Relaxed structures: amorphous SiO2/HfO2 with an oxide layer of 75% Ga and 25% B

Each slab has the added oxide between SiO2 below and HfO2 above. Learned potentials melted, quenched and relaxed it. DFT then relaxed only its middle, for up to 12 steps.

A slab (B2Ga6Hf24O108Si24), relaxed in r2SCAN:
164
Lattice="10.5 0 0 0 10.5 0 0 0 29" pbc="T T F"
O 6.974 1.133 5.405
O 1.548 0.157 5.629
O 4.211 0.313 5.586
O 9.504 0.503 5.595
O 8.792 3.213 5.595
Si 8.408 1.641 5.994
O 10.424 8.464 6.123
O 9.564 5.928 6.243
Si 5.689 0.572 6.256
Si 2.854 0.858 6.302
Si 0.152 10.073 6.289
O 3.076 2.492 6.377
Si 8.686 4.574 6.54
O 7.142 5.053 6.522
O 6.045 9.573 6.75
Si 9.586 7.378 7.02
O 4.683 4.481 7.139
O 8.088 7.968 7.12
O 5.433 1.809 7.292
Si 4.251 2.934 7.438
O 8.391 1.663 7.629
Si 5.97 5.375 7.586
O 5.741 6.997 7.665
Si 6.633 8.383 7.663
O 2.651 0.529 7.912
O 0.215 10.229 7.924
O 0.504 2.255 7.967
O 9.149 4.119 8.034
Si 9.465 2.589 8.431
Si 1.196 0.878 8.546
O 10.138 7.206 8.554
O 3.826 2.789 8.978
O 6.43 4.784 9.021
O 6.766 9.087 9.105
O 8.068 6.599 9.886
O 9.152 2.337 9.974
Si 9.626 6.964 10.055
O 1.108 0.837 10.162
Si 3.671 3.518 10.38
O 3.872 5.122 10.374
Si 7.068 5.444 10.351
O 4.593 8.79 10.399
Si 6.052 9.463 10.488
O 5.779 0.55 10.674
O 2.189 3.322 10.876
O 9.702 8.342 10.89
O 10.373 5.829 10.987
O 4.985 3.022 11.232
O 7.863 4.338 11.17
O 5.984 6.196 11.31
Si 8.621 2.928 11.375
O 2.273 9.504 11.432
Si 4.42 5.946 11.629
Si 1.345 0.292 11.683
Si 5.859 1.759 11.724
Si 3.621 8.717 11.688
O 3.364 7.139 11.837
O 6.854 8.949 11.812
O 7.431 2.013 12.002
Ga 1.17 3.081 12.308
O 9.872 3.025 12.351
Si 10.065 8.634 12.441
O 0.057 10.159 12.449
Si 0.053 5.873 12.629
O 1.861 1.426 12.718
O 0.533 7.411 12.935
O 4.35 9.329 12.971
O 1.32 4.883 13.122
O 5.174 1.507 13.195
O 4.408 5.321 13.168
Si 7.216 8.595 13.34
O 9.22 5.531 13.433
O 8.811 8.537 13.445
O 6.6 7.291 14.065
O 6.599 4.143 14.41
Ga 5.205 2.901 14.508
Ga 5.756 5.795 14.479
O 6.813 9.751 14.455
Hf 2.752 5.524 14.57
O 2.969 7.546 14.637
Hf 4.751 10.376 14.555
O 3.321 3.406 14.794
Ga 8.543 4.522 14.76
O 9.698 3.165 15.187
O 5.559 1.539 15.647
O 0.883 8.915 15.68
O 3.221 0.494 15.767
Ga 2.467 2.127 15.87
O 4.502 5.749 15.862
O 1.427 6.153 15.931
Si 1.942 7.736 15.882
O 0.675 1.625 16.227
O 8.2 5.497 16.227
B 10.08 2.534 16.277
O 5.099 9.442 16.318
O 8.844 0.173 16.545
Hf 7.149 9.149 16.485
Ga 0.181 10.236 16.668
O 2.823 7.886 17.318
O 6.407 7.339 17.392
O 8.922 8.274 17.403
Hf 4.761 0.853 17.453
O 3.199 2.555 17.528
O 9.493 2.708 17.546
Hf 4.54 6.696 17.766
O 6.264 2.34 17.939
Hf 8.197 6.434 17.904
O 6.578 10.349 17.934
Hf 8.014 1.229 18.123
O 0.822 9.726 18.38
O 10.25 5.626 18.629
O 4.73 4.926 18.691
O 2.116 5.461 18.829
O 3.66 10.478 18.831
B 0.977 6.156 19
O 7.819 4.85 19.08
Hf 2.87 3.593 19.208
Hf 2.669 8.916 19.176
Hf 9.671 3.76 19.342
Hf 9.615 8.866 19.306
O 8.775 0.049 19.435
Hf 6.177 3.692 19.355
O 4.199 7.621 19.538
O 0.996 2.884 19.657
O 0.96 7.414 19.652
O 8.082 2.511 19.796
O 8.246 7.485 19.78
O 4.489 2.555 19.856
O 2.754 3.639 21.422
O 6.265 3.636 21.424
O 9.761 3.638 21.425
O 2.757 8.886 21.417
O 6.265 8.886 21.419
O 9.76 8.887 21.418
O 2.756 1.109 21.616
O 6.262 1.109 21.614
O 9.758 1.11 21.619
O 2.76 6.358 21.617
O 6.258 6.357 21.613
O 9.757 6.357 21.617
Hf 1.007 2.225 21.908
Hf 4.508 2.223 21.901
Hf 8.01 2.227 21.906
Hf 1.007 7.473 21.899
Hf 4.51 7.473 21.902
Hf 8.009 7.475 21.899
Hf 2.757 4.887 23.008
Hf 6.258 4.889 23.008
Hf 9.758 4.888 23.01
Hf 2.757 10.134 23.003
Hf 6.26 10.138 23.003
Hf 9.758 10.135 23.005
O 1.007 0.78 23.434
O 4.509 0.782 23.426
O 8.008 0.784 23.433
O 1.01 3.591 23.384
O 4.505 3.592 23.372
O 8.013 3.592 23.383
O 1.007 6.034 23.431
O 4.51 6.035 23.434
O 8.004 6.036 23.431
O 1.011 8.838 23.373
O 4.509 8.841 23.372
O 8.011 8.841 23.375

A slab (B2Ga6Hf24O108Si24), relaxed in r2SCAN:
164
Lattice="10.5 0 0 0 10.5 0 0 0 28" pbc="T T F"
O 3.003 5.303 5.033
O 2.218 7.992 5.067
O 0.328 6.162 5.266
O 0.389 10.054 5.303
O 3.007 0.001 5.596
O 3.948 2.685 5.587
Si 1.937 6.441 5.571
O 8.006 0.011 5.724
O 5.602 4.932 5.813
O 9.13 8.247 5.792
Si 1.809 9.397 5.829
Si 4.059 4.326 5.879
O 8.254 5.712 6.031
Si 9.542 6.713 6.144
Si 9.46 9.825 6.087
Si 3.913 1.186 6.306
O 5.473 0.71 6.462
Si 6.841 5.403 6.811
Si 6.946 0.243 6.968
O 2.064 6.485 7.197
O 3.537 4.511 7.36
O 1.465 8.93 7.391
O 6.519 6.773 7.634
O 9.767 10.467 7.577
O 10.076 6.903 7.671
O 3.166 1.264 7.751
O 6.835 9.361 7.838
O 7.665 1.368 7.919
O 7.048 4.171 7.866
Si 1.074 7.456 8.032
Si 9.141 1.09 8.593
Si 6.793 7.977 8.693
O 10.055 2.446 8.829
Si 3.451 4.107 8.925
Si 3.078 0.63 9.249
O 3.66 9.636 9.152
O 4.934 3.501 9.339
O 2.105 3.274 9.368
Si 6.487 3.986 9.363
O 1.502 0.756 9.535
O 0.942 7.312 9.604
O 3.323 5.477 9.736
O 5.5 7.923 9.667
O 8.067 8.027 9.698
Si 0.887 2.242 9.797
O 8.955 0.607 10.125
O 7.681 3.208 10.205
O 6.807 5.37 10.213
O 9.556 5.323 10.307
Si 4.249 8.662 10.289
O 3.9 1.27 10.54
O 6.431 0.759 10.688
Si 0.099 6.499 10.736
O 3.075 7.76 10.832
Si 8.16 4.663 10.888
Si 2.873 6.188 11.083
Si 8.309 8.182 11.307
Si 7.918 0.677 11.383
O 0.56 2.178 11.411
Si 5.063 0.665 11.515
O 1.348 5.859 11.562
O 9.807 7.606 11.602
O 4.704 9.532 11.626
O 8.161 9.652 11.945
O 7.266 7.247 12.098
O 1.573 10.208 12.238
O 3.844 5.83 12.307
O 8.241 4.571 12.459
Si 1.21 1.24 12.611
O 7.901 1.686 12.631
O 5.306 0.861 13.127
O 2.566 2.001 13.058
B 3.669 6.525 13.47
O 3.5 7.912 13.526
Si 7.011 7.131 13.701
Ga 2.112 9.215 13.678
Ga 4.911 9.427 13.721
Ga 9.149 4.847 13.957
O 5.946 5.977 14.001
O 0.328 1.111 14.055
O 6.404 8.559 14.166
O 8.458 6.648 14.373
Hf 7.143 2.027 14.515
O 0.276 5.497 14.544
O 9.124 3.102 14.623
O 3.491 5.777 14.587
O 0.576 8.83 14.55
O 3.45 10.228 14.568
Hf 3.329 1.828 14.83
O 4.988 2.914 14.771
O 8.021 0.31 14.935
Ga 9.805 10.223 14.997
O 1.865 3.392 15.196
Hf 5.259 4.848 15.469
Ga 2.016 5.199 15.545
Hf 10.209 7.201 15.599
O 7.104 3.911 15.681
Hf 0.149 2.513 15.755
O 9.123 8.841 16.103
O 2.199 1.28 16.51
O 1.527 6.705 16.503
O 6.354 1.226 16.567
O 9.788 0.913 16.689
O 3.538 4.715 16.729
O 5.982 8.836 16.907
Hf 7.548 9.892 16.947
O 6.107 5.856 17.024
O 9.207 6.206 17.009
O 9.828 3.455 17.36
Hf 7.897 4.683 17.405
B 3.997 4.534 18.023
O 1.685 9.043 17.987
Hf 2.275 0.353 18.249
O 4.799 3.448 18.177
Hf 5.844 1.828 18.448
Hf 2.309 7.227 18.44
Hf 6.026 7.447 18.353
Hf 9.28 1.847 18.535
O 7.949 8.418 18.458
O 7.564 3.089 18.562
O 4.149 7.956 18.579
Ga 9.233 7.081 18.748
O 7.649 0.568 18.809
O 4.175 0.667 18.91
O 3.724 5.48 18.939
O 0.532 0.91 19.041
O 7.633 5.906 19.035
O 0.491 6.366 19.03
O 5.82 1.897 20.647
O 9.321 1.899 20.648
O 2.323 7.144 20.634
O 5.826 7.148 20.634
O 9.33 7.145 20.632
O 2.323 1.896 20.651
O 2.326 4.615 20.834
O 5.824 4.618 20.826
O 9.325 4.617 20.832
O 2.324 9.869 20.838
O 5.823 9.871 20.842
O 9.326 9.871 20.836
Hf 0.575 0.485 21.13
Hf 4.074 0.486 21.134
Hf 7.575 0.486 21.131
Hf 0.576 5.732 21.114
Hf 4.075 5.734 21.113
Hf 7.575 5.735 21.112
Hf 2.325 3.15 22.232
Hf 5.824 3.153 22.228
Hf 9.323 3.151 22.23
Hf 2.324 8.393 22.222
Hf 5.825 8.395 22.224
Hf 9.326 8.394 22.22
O 0.57 1.851 22.605
O 4.076 1.855 22.608
O 7.572 1.857 22.603
O 0.575 4.294 22.648
O 4.076 4.299 22.648
O 7.572 4.3 22.646
O 0.574 7.096 22.59
O 4.078 7.101 22.585
O 7.577 7.102 22.585
O 0.575 9.538 22.652
O 4.071 9.542 22.657
O 7.578 9.543 22.652

A slab (B2Ga6Hf24O108Si24), relaxed in r2SCAN:
164
Lattice="10.5 0 0 0 10.5 0 0 0 28" pbc="T T F"
O 2.867 2.865 5.05
O 5.545 3.432 5.016
O 0.218 3.483 5.011
O 0.972 0.906 5.148
O 7.656 1.917 5.085
O 0.403 8.743 5.205
O 8.999 10.304 5.204
O 10.279 6.094 5.322
O 8.203 4.44 5.421
Si 1.363 2.436 5.538
Si 7.058 3.302 5.633
O 2.228 7.192 5.734
Si 0.024 10.211 5.726
Si 9.795 4.607 5.772
Si 7.805 0.562 5.95
Si 4.264 2.882 5.896
Si 0.621 7.326 5.945
O 6.435 10.212 5.946
O 4.045 9.175 6.195
O 4.459 1.349 6.424
Si 3.308 7.849 6.743
Si 5.028 10.358 6.728
O 4.31 6.599 7.033
O 1.403 2.57 7.16
O 6.815 3.069 7.204
O 4.238 3.925 7.153
O 10.083 4.404 7.383
O 0.079 10.281 7.364
O 8.265 0.832 7.495
O 0.199 7.421 7.529
O 2.075 5.135 7.565
Si 3.682 5.298 7.787
Si 1.043 3.939 7.96
O 2.537 8.238 8.132
O 5.268 10.115 8.307
Si 9.358 0.05 8.416
Si 1.051 8.206 8.742
Si 6.78 3.234 8.809
O 9.026 9.089 9.065
O 6.616 4.819 9.181
O 5.534 2.325 9.382
O 8.269 2.965 9.364
O 0.578 3.487 9.446
O 3.966 5.543 9.351
O 9.857 1.066 9.545
O 1.029 9.662 9.537
Si 5.407 9.505 9.81
O 3.027 0.822 9.944
Si 9.742 2.634 9.943
O 4.482 8.18 9.913
O 0.989 7.206 10.036
O 8.198 6.778 10.167
Si 8.299 8.384 10.339
O 6.849 9.01 10.268
Si 4.449 1.58 10.408
Si 7.115 5.605 10.503
Si 4.377 6.654 10.457
Si 1.868 10.425 10.723
O 5.199 0.205 10.881
O 5.777 6.266 11.155
Si 1.785 7.501 11.421
O 4.121 2.677 11.501
O 9.772 2.774 11.517
O 3.157 6.639 11.52
O 7.76 4.569 11.553
O 2.201 9.053 11.633
O 8.991 8.743 11.78
O 1.259 0.909 11.852
O 0.915 6.735 12.592
Ga 3.385 3.159 13.035
Hf 0.135 2.011 13.082
Si 8.003 4.463 13.143
O 1.58 3.595 13.227
Si 8.793 9.416 13.267
O 9.454 0.338 13.42
O 6.674 1.113 13.557
O 3.767 4.937 13.584
O 8.442 5.929 13.64
Ga 2.032 5.525 13.703
O 7.194 9.306 13.724
B 6.253 10.349 13.73
O 8.886 3.246 13.81
Ga 10.021 6.714 13.838
O 6.599 4.093 13.87
O 4.974 10.021 14.085
O 9.278 8.304 14.411
O 4.302 2.616 14.506
O 2.778 7.177 14.62
Hf 7.257 2.376 14.976
O 0.617 5.778 14.981
O 5.726 6.856 14.981
Hf 5.086 4.908 15.114
O 0.658 1.648 15.291
Hf 4.218 8.419 15.272
Ga 4.415 1.065 15.404
O 3.057 10.315 15.683
Hf 7.492 7.789 15.8
O 6.128 0.914 16.176
B 10.213 1.892 16.25
O 8.855 1.989 16.18
O 6.148 3.518 16.253
Hf 1.555 6.99 16.39
O 5.839 8.784 16.525
O 4.022 5.249 16.74
O 8.029 6.268 16.826
O 0.276 8.352 16.814
Hf 2.052 0.965 17.026
O 3.19 8.077 16.959
O 3.716 1.98 17.145
O 8.189 9.117 17.318
O 0.221 1.915 17.543
Hf 6.515 10.264 17.804
O 1.578 5.866 17.975
Hf 5.533 2.934 18.12
O 7.123 1.645 18.426
O 1.787 10.022 18.372
Hf 10.018 8.989 18.511
Ga 9.007 2.012 18.585
O 6.542 4.551 18.586
Hf 3.39 5.563 18.593
Ga 3.378 9.012 18.623
Hf 8.219 5.477 18.69
O 4.708 10.296 18.684
O 9.211 3.799 18.999
O 9.33 0.274 19.121
O 4.017 3.768 19.169
O 9.264 7.268 19.153
O 4.005 7.358 19.198
O 5.612 2.049 20.793
O 0.363 2.05 20.794
O 0.365 5.551 20.796
O 5.615 5.551 20.795
O 0.364 9.049 20.794
O 5.615 9.049 20.795
O 3.086 2.048 20.989
O 8.336 2.047 20.988
O 3.085 5.546 20.99
O 8.337 5.547 20.99
O 3.087 9.045 20.99
O 8.336 9.047 20.99
Hf 4.199 0.297 21.277
Hf 9.45 0.297 21.277
Hf 4.2 3.796 21.278
Hf 9.451 3.796 21.278
Hf 4.201 7.297 21.279
Hf 9.45 7.298 21.278
Hf 1.614 2.046 22.378
Hf 6.863 2.045 22.378
Hf 1.614 5.545 22.38
Hf 6.865 5.545 22.38
Hf 1.615 9.044 22.38
Hf 6.864 9.045 22.378
O 5.569 3.799 22.75
O 0.318 0.299 22.751
O 2.76 0.295 22.8
O 5.567 0.3 22.751
O 8.009 0.295 22.801
O 0.318 3.799 22.752
O 2.76 3.795 22.803
O 8.01 3.795 22.802
O 0.318 7.301 22.754
O 2.759 7.293 22.802
O 5.567 7.299 22.753
O 8.009 7.295 22.802

A slab (B2Ga6Hf24O108Si24), relaxed in r2SCAN:
164
Lattice="10.5 0 0 0 10.5 0 0 0 29" pbc="T T F"
O 1.528 5.65 5.443
O 10.086 7.745 5.543
O 2.357 2.89 5.645
O 7.409 8.107 5.631
O 4.692 8.739 5.584
O 2.846 0.21 5.692
O 0.362 1.265 5.718
O 3.949 4.829 6.068
Si 0.961 7.053 6.125
O 2.122 8.178 6.063
O 8.904 10.155 6.112
Si 1.901 1.433 6.207
Si 2.369 4.428 6.198
O 8.444 2.309 6.344
Si 8.849 8.543 6.264
Si 3.306 9.261 6.291
O 6.804 4.389 6.357
Si 5.981 8.136 6.394
Si 9.491 1.085 6.564
Si 5.364 5.053 6.838
O 5.612 6.641 6.878
Si 8.04 3.655 7.167
O 9.398 4.539 7.419
O 0.579 6.617 7.642
O 1.598 4.3 7.654
O 6.166 9.104 7.702
O 1.927 1.31 7.839
O 8.875 8.168 7.838
O 3.611 9.394 7.89
O 9.86 1.13 8.151
Si 0.256 5.11 8.157
O 5.057 4.369 8.269
O 7.438 3.297 8.645
Si 4.966 9.235 8.781
Si 0.757 1.27 8.956
Si 6.033 3.671 9.325
O 4.894 7.801 9.501
Si 8.803 7.949 9.471
O 0.378 5.142 9.737
O 5.025 10.41 9.848
O 1.138 0.039 9.938
O 5.224 2.46 9.976
O 0.544 2.557 9.951
O 8.403 6.444 10.057
O 10.256 8.337 10.071
O 7.745 8.992 10.192
O 6.445 4.718 10.463
O 3.197 6.147 10.723
Si 5.482 1.111 10.795
Si 0.38 3.927 10.812
Si 4.274 7.325 10.894
Si 0.301 9.59 10.942
O 7.076 0.943 11.043
Si 7.953 10.127 11.337
O 9.517 10.475 11.448
O 9.387 4.233 11.455
Si 8.556 5.625 11.503
O 3.708 8.593 11.705
O 5.511 6.759 11.813
O 1.509 4.061 11.946
Si 5.881 5.194 11.892
Ga 3.011 5.016 12.136
O 4.69 1.166 12.194
O 1.08 9.093 12.254
O 4.689 4.282 12.422
O 9.217 6.817 12.395
O 7.335 5.231 12.663
O 7.453 9.64 12.829
Hf 2.638 8.532 13.298
O 3.238 6.376 13.552
Si 4.205 1.131 13.729
Si 9.588 7.112 13.904
O 3.338 10.285 13.99
O 0.603 6.673 14.107
O 3.557 2.487 14.259
B 4.421 6.603 14.273
O 4.661 7.959 14.335
O 9.445 8.691 14.286
Si 8.122 9.632 14.288
O 5.576 0.719 14.69
O 7.964 3.208 14.691
O 8.608 0.588 14.874
O 5.161 5.634 14.89
O 8.581 6.48 15.091
Hf 7.102 4.816 15.25
Ga 5.303 9.398 15.232
Ga 6.932 1.886 15.423
O 7.103 9.013 15.405
O 2.248 8.172 15.493
Ga 1.353 6.469 15.727
Hf 3.777 3.719 15.837
O 5.77 3.29 15.934
O 2.417 5.125 16.017
B 2.753 8.865 16.522
Ga 9.227 0.507 16.63
Ga 8.89 7.605 16.632
O 4.001 9.487 16.615
O 9.722 9.282 17.019
O 3.146 2.321 17.058
O 0.071 6.722 17.093
O 7.557 1.158 17.154
O 7.609 4.882 17.168
O 2.071 8.956 17.712
O 0.095 1.023 17.871
O 7.593 7.642 17.915
O 4.23 4.509 17.966
O 0.287 4.17 18.275
O 4.9 0.881 18.515
O 4.456 7.794 18.612
Hf 3.917 2.661 18.79
Hf 0.38 9.61 18.754
Hf 3.949 9.679 18.783
Hf 7.493 4.325 19
Hf 0.307 6 18.989
Hf 7.058 1.167 19.116
Hf 0.307 2.537 19.233
Hf 4.119 6.032 19.203
O 8.659 2.618 19.291
O 6.066 2.879 19.316
O 9.922 7.949 19.381
O 2.201 2.724 19.73
O 2.179 5.737 19.706
Hf 7.872 8.304 19.662
O 6.183 9.743 19.677
O 8.902 10.222 19.666
O 9.05 5.411 19.802
O 5.939 5.475 19.823
O 2.18 10.225 19.753
O 0.476 1.392 21.385
O 3.977 1.39 21.387
O 7.479 1.393 21.387
O 0.479 6.64 21.385
O 3.978 6.641 21.382
O 7.477 6.643 21.384
O 0.482 4.114 21.581
O 3.98 4.114 21.582
O 7.48 4.115 21.58
O 0.484 9.365 21.583
O 3.98 9.364 21.583
O 7.48 9.366 21.581
Hf 2.231 5.229 21.869
Hf 5.73 5.229 21.868
Hf 9.231 5.229 21.867
Hf 2.233 10.479 21.872
Hf 5.73 10.479 21.872
Hf 9.232 10.479 21.87
Hf 0.48 2.642 22.97
Hf 3.98 2.644 22.971
Hf 7.481 2.644 22.97
Hf 0.481 7.892 22.969
Hf 3.98 7.891 22.969
Hf 7.479 7.893 22.969
O 9.23 1.347 23.342
O 2.228 1.351 23.342
O 5.73 1.351 23.342
O 2.232 6.6 23.339
O 5.728 6.599 23.339
O 9.229 6.597 23.339
O 2.231 3.792 23.399
O 5.731 3.791 23.396
O 9.23 3.788 23.392
O 2.231 9.041 23.401
O 5.73 9.04 23.397
O 9.231 9.037 23.393

A slab (B2Ga6Hf24O108Si24), relaxed in r2SCAN:
164
Lattice="10.5 0 0 0 10.5 0 0 0 29" pbc="T T F"
O 2.196 9.582 5.432
O 3.457 1.497 5.571
O 4.907 9.695 5.591
O 2.229 6.995 5.717
O 3.56 4.339 5.814
O 10.252 8.343 5.947
Si 3.481 10.419 6.002
Si 1.383 8.343 6.151
O 7.583 8.795 6.202
Si 3.714 2.834 6.501
Si 2.72 5.62 6.481
O 10.402 2.577 6.712
Si 6.082 9.27 6.667
O 9.355 0.16 6.787
O 1.267 4.969 6.802
Si 9.071 9.065 6.858
O 5.261 2.635 7.021
O 6.335 0.138 7.482
Si 0.986 3.529 7.476
O 5.471 8.047 7.531
Si 9.438 1.567 7.568
O 2.467 2.821 7.598
O 3.37 10.364 7.643
O 7.912 2.169 7.721
O 3.667 6.087 7.727
Si 6.341 1.71 7.838
O 1.453 8.596 7.757
O 9.073 8.654 8.447
Si 4.519 7.212 8.54
Si 2.511 9.425 8.661
O 0.241 3.894 8.849
O 10.253 1.353 8.962
O 9.43 6.233 9.188
O 3.45 8.221 9.251
O 5.916 1.738 9.405
Si 8.973 7.683 9.707
O 5.347 6.54 9.764
O 1.746 10.306 9.784
Si 10.026 4.88 9.873
Si 0.507 0.782 10.265
O 7.47 7.993 10.306
O 8.878 3.851 10.446
Si 5.941 2.187 10.932
B 7.698 4.346 10.861
Si 6.487 6.832 10.889
O 10.063 7.972 10.859
O 0.495 5.381 11.038
O 7.59 5.675 10.997
O 6.59 3.641 11.099
O 1.055 1.991 11.192
O 9.96 10.478 11.213
O 4.434 2.515 11.471
O 6.722 1.191 11.96
Si 10.022 9.074 12.016
O 5.955 6.988 12.414
Si 0.3 5.423 12.654
Si 1.035 2.419 12.769
O 0.969 9.067 12.844
Si 4.109 2.731 13.04
O 0.442 3.865 13.051
O 8.885 8.812 13.112
O 9.347 5.941 13.158
O 2.577 2.389 13.279
O 1.496 6.299 13.253
Si 6.691 1.469 13.584
O 0.199 1.395 13.69
Ga 5.208 5.912 13.728
Ga 2.191 7.91 13.726
O 4.424 4.177 13.815
O 5.083 1.718 13.85
O 7.557 2.758 14.014
Hf 8.253 7.236 14.187
O 3.801 7.021 14.256
Ga 0.831 10.369 14.263
O 7.129 0.188 14.47
O 2.639 10.023 14.453
O 6.773 5.676 14.824
O 6.712 8.25 15.428
O 9.796 3.793 15.608
Hf 7.777 3.878 15.647
O 2.095 4.465 15.644
O 1.732 7.665 15.605
O 4.868 10.102 15.597
Ga 2.868 6.17 15.691
O 9.312 7.114 15.746
O 0.214 9.545 15.722
Si 6.443 9.844 15.679
Si 3.386 0.119 15.766
Ga 4.199 3.563 15.921
O 3.256 1.766 15.997
O 5.978 2.981 16.216
B 0.808 8.475 16.274
Si 0.65 4.135 16.375
O 4.442 5.463 16.366
Hf 6.082 6.774 16.998
O 6.834 10.438 17.149
O 7.816 5.4 17.241
O 2.742 10.159 17.207
O 0.367 5.402 17.367
O 4.642 7.97 17.54
O 7.978 2.924 17.64
O 0.997 3.025 17.566
O 0.528 8.164 17.591
O 4.098 3.266 17.837
Hf 9.374 6.9 17.772
O 7.608 7.877 17.889
Hf 6.013 1.867 18.022
Hf 2.629 1.737 18.123
O 9.571 0.04 18.416
O 4.461 0.786 18.703
Ga 9.005 1.708 18.653
O 5.886 5.682 18.871
Hf 4.135 9.264 18.952
Hf 7.681 4.512 19.148
O 2.457 5.619 19.126
Hf 7.719 9.51 19.126
Hf 0.813 4.488 19.248
Hf 0.692 9.484 19.227
O 1.527 0.713 19.307
O 7.344 1.003 19.278
Hf 4.148 4.659 19.304
O 9.4 5.604 19.392
O 6.012 3.225 19.643
O 9.52 3.091 19.716
O 9.433 8.362 19.68
O 2.452 8.501 19.69
O 5.924 8.755 19.74
O 2.461 3.152 19.752
O 0.7 9.626 21.349
O 4.197 9.625 21.349
O 0.701 4.378 21.367
O 4.2 4.376 21.369
O 7.702 4.378 21.367
O 7.699 9.625 21.351
O 0.702 1.855 21.558
O 4.205 1.852 21.558
O 7.704 1.854 21.559
O 0.701 7.099 21.55
O 4.202 7.1 21.552
O 7.701 7.099 21.551
Hf 2.451 8.217 21.834
Hf 5.952 8.216 21.834
Hf 9.452 8.215 21.834
Hf 2.454 2.968 21.854
Hf 5.953 2.968 21.854
Hf 9.452 2.97 21.854
Hf 0.702 0.38 22.937
Hf 4.203 0.378 22.937
Hf 7.703 0.38 22.938
Hf 0.701 5.636 22.947
Hf 4.201 5.637 22.948
Hf 7.701 5.636 22.948
O 2.449 4.344 23.322
O 5.951 4.344 23.322
O 9.45 4.344 23.323
O 2.453 9.591 23.302
O 5.95 9.591 23.301
O 9.454 9.589 23.302
O 2.453 1.53 23.373
O 5.955 1.529 23.376
O 9.453 1.528 23.375
O 2.45 6.786 23.367
O 5.951 6.786 23.369
O 9.451 6.785 23.369

A slab (B2Ga6Hf24O108Si24), relaxed in r2SCAN:
164
Lattice="10.5 0 0 0 10.5 0 0 0 29" pbc="T T F"
O 2.8 1.732 5.347
O 3.78 4.45 5.441
O 2.109 9.531 5.58
O 5.702 6.305 5.695
O 2.849 6.98 5.772
Si 3.501 2.99 6.13
Si 4.111 5.93 6.091
O 8.087 7.658 6.166
Si 2.239 0.499 6.278
Si 1.842 8.138 6.421
O 0.204 7.961 6.478
O 4.866 2.257 6.62
O 8.111 5.045 6.568
Si 7.133 6.383 6.568
O 0.777 1.049 6.705
O 9.102 10.183 6.683
Si 9.228 8.556 6.935
O 8.94 2.442 6.993
Si 9.775 1.052 7.292
O 2.535 3.349 7.394
O 3.264 0.193 7.559
Si 8.142 3.76 7.593
O 4.159 5.885 7.715
O 6.579 3.515 7.871
O 2.259 8.384 7.99
Si 5.511 2.351 8.094
O 6.653 6.576 8.11
O 4.837 8.443 8.124
O 8.918 8.432 8.526
Si 3.508 9.333 8.453
Si 5.133 6.892 8.558
O 6.283 1.079 8.74
O 9.939 0.973 8.912
Si 2.794 3.078 8.963
O 8.663 4.085 9.104
O 4.367 2.756 9.163
O 1.61 2.212 9.592
O 2.729 4.539 9.716
O 3.4 9.609 10.022
O 5.321 6.435 10.144
Si 8.558 8.642 10.074
Si 0.17 1.724 10.162
Si 6.715 0.79 10.281
O 7.736 10.03 10.327
Si 8.28 3.496 10.543
O 7.713 7.385 10.602
O 7.303 2.222 10.743
O 2.58 6.954 10.849
O 9.72 2.819 10.926
O 9.934 8.605 10.934
Si 2.291 5.399 10.995
Si 6.699 6.221 11.042
O 5.446 0.488 11.228
O 7.478 4.774 11.172
O 0.538 0.684 11.321
O 0.727 4.907 11.334
Ga 2.953 8.591 11.449
Si 0.099 8.631 12.388
O 1.564 9.329 12.443
Si 4.553 0.235 12.535
O 3.065 0.846 12.519
O 2.779 4.772 12.477
O 6.295 6.494 12.586
Si 1.421 0.917 12.68
Si 1.276 4.117 12.671
O 4.345 9.077 12.744
O 1.34 2.563 12.834
O 0.463 7.157 12.971
O 9.563 9.292 13.464
O 5.365 0.742 13.813
O 0.313 4.666 13.914
O 8.698 6.344 13.884
O 0.46 0.623 14.004
Si 7.099 6.632 13.989
Si 10.286 6.239 14.066
B 9.856 10.379 14.257
O 6.679 8.153 14.441
O 6.469 2.72 14.452
Ga 4.739 8.306 14.473
B 5.599 1.753 14.728
O 6.495 5.65 15.072
O 3.262 7.505 15.101
O 8.991 0.171 15.301
Ga 7.032 4.025 15.566
O 0.332 6.353 15.62
O 8.833 3.588 15.784
O 4.941 1.604 15.931
O 5.253 9.443 15.865
O 2.271 0.591 16.021
Ga 10.491 4.431 16.074
Hf 7.324 9.447 16.168
O 8.503 7.964 16.52
Ga 3.85 10.406 16.46
O 0.641 2.797 16.599
Hf 2.145 7.321 16.747
Hf 9.265 1.787 16.833
O 7.441 0.894 17.119
O 6.31 3.932 17.251
Ga 5.043 2.539 17.518
O 3.108 8.833 17.571
Hf 1.916 1.575 17.705
O 3.369 3.216 17.69
O 2.843 5.875 17.748
O 10.204 5.115 17.792
O 0.016 0.547 17.887
Hf 9.192 6.878 18.001
O 0.462 8.03 18.006
O 3.862 0.727 18.18
O 6.795 9.295 18.182
O 7.154 6.358 18.479
O 8.813 2.737 18.618
Hf 6.999 0.712 19.11
O 5.989 2.428 19.16
Hf 6.884 4.355 19.2
Hf 3.12 4.526 19.206
O 1.528 2.827 19.341
Hf 10.378 9.527 19.313
Hf 3.662 9.467 19.41
Hf 10.364 3.911 19.468
O 8.881 8.056 19.559
O 4.768 7.823 19.653
Hf 6.683 7.926 19.655
O 5.078 4.996 19.843
O 1.727 10.204 19.831
O 8.713 0.156 19.932
O 8.688 5.091 19.964
O 1.443 5.299 19.965
O 5.356 10.418 20.007
O 3.4 3.953 21.548
O 3.4 9.201 21.549
O 6.899 9.202 21.55
O 10.399 9.203 21.548
O 6.9 3.952 21.55
O 10.399 3.954 21.552
O 3.4 1.229 21.744
O 6.9 1.23 21.746
O 10.4 1.23 21.746
O 3.4 6.48 21.746
O 6.901 6.479 21.746
O 10.401 6.481 21.742
Hf 1.649 0.117 22.031
Hf 5.15 0.116 22.033
Hf 8.649 0.118 22.033
Hf 1.649 5.367 22.034
Hf 5.15 5.367 22.034
Hf 8.65 5.366 22.033
Hf 3.4 2.703 23.132
Hf 6.9 2.704 23.134
Hf 10.4 2.703 23.134
Hf 3.4 7.953 23.133
Hf 6.901 7.952 23.133
Hf 10.4 7.952 23.132
O 1.653 3.997 23.506
O 5.146 3.997 23.507
O 8.647 3.999 23.508
O 1.648 9.247 23.504
O 5.149 9.247 23.506
O 8.649 9.247 23.506
O 1.649 1.556 23.556
O 5.15 1.557 23.558
O 8.65 1.558 23.558
O 1.649 6.806 23.558
O 5.151 6.807 23.558
O 8.652 6.806 23.558
